Relaxed point defects in La2Sn2O7 (Fd-3m)

Each is one defect in a periodic cell, named by the atoms that it adds and removes. Nearby atoms may have rearranged, and its site needn't be the most stable one. Unless it was free, the lattice is the bulk crystal's, which may come from another functional.

One O vacancy (La16O55Sn16), relaxed in r2SCANh:
87
Lattice="0 10.7013 0 -10.7013 0 0 -10.7013 10.7013 10.7013" pbc="T T T"
La -10.697 0.002 0.001
La -5.346 5.344 0
Sn -8.012 8.047 0.014
La -2.699 8.048 0.005
Sn -5.339 0.13 0.128
O -1.306 4.01 0.837
O -6.719 9.428 0.918
O -9.318 1.339 1.337
O -1.824 1.339 1.337
O -3.971 3.572 1.306
O -9.374 4.521 1.324
O -11.572 6.689 1.337
O -7.159 6.689 1.337
O -4.021 6.689 1.337
O -9.374 8.858 1.349
O -3.971 9.807 1.368
O -6.719 3.95 1.756
O -12.007 9.369 1.837
Sn -5.339 2.548 2.546
La -10.697 2.675 2.673
Sn -8.012 5.332 2.66
La -2.699 5.33 2.668
Sn -10.708 7.998 2.682
La -5.346 8.034 2.674
Sn -13.348 10.685 2.692
La -8.14 10.626 2.751
O -9.355 6.673 3.52
O -3.971 12.009 3.57
O -6.719 12.459 3.949
O -12.038 4.005 4.003
O -8.866 3.993 3.991
O -4.549 3.957 3.955
O -6.688 6.185 4.003
O -12.037 7.167 4.024
O -14.218 9.347 4.03
O -9.851 9.348 4.029
O -6.695 9.349 4.028
O -12.007 11.54 4.008
O -14.71 6.667 4.495
O -9.374 12.027 4.519
La -10.705 5.346 5.344
Sn -5.347 5.321 5.319
La -5.346 10.703 5.343
La -13.4 13.371 5.329
Sn -8.012 13.363 5.33
Sn -13.382 8.017 5.36
La -8.001 8.003 5.374
Sn -10.708 10.694 5.379
O -12.037 9.353 6.21
O -6.688 14.706 6.183
O -16.887 6.689 6.688
O -12.527 6.689 6.688
O -9.374 6.689 6.688
O -14.71 8.882 6.71
O -9.355 9.857 6.704
O -14.722 12.04 6.688
O -11.572 12.04 6.688
O -7.159 12.04 6.688
O -9.355 14.223 6.671
O -14.71 15.198 6.665
O -17.389 9.374 7.192
O -12.037 14.727 7.165
La -10.705 8.033 8.031
Sn -18.713 10.717 8.045
La -13.4 10.709 8.046
La -16.047 13.377 8.032
Sn -10.708 13.386 7.996
Sn -13.382 16.063 8.015
La -8.001 16.077 8.001
Sn -16.049 8.058 8.056
O -9.374 12.053 8.856
O -14.71 17.413 8.881
O -17.396 14.731 9.347
O -14.218 14.733 9.345
O -9.851 14.732 9.346
O -19.567 9.385 9.384
O -15.25 9.422 9.42
O -12.038 9.374 9.372
O -17.42 11.621 9.427
O -12.007 12.54 9.367
O -12.037 16.913 9.351
O -17.389 17.895 9.372
O -14.672 12.071 9.805
O -20.056 17.407 9.855
La -18.842 13.454 10.624
Sn -13.348 13.395 10.683
Sn -10.708 16.082 10.693
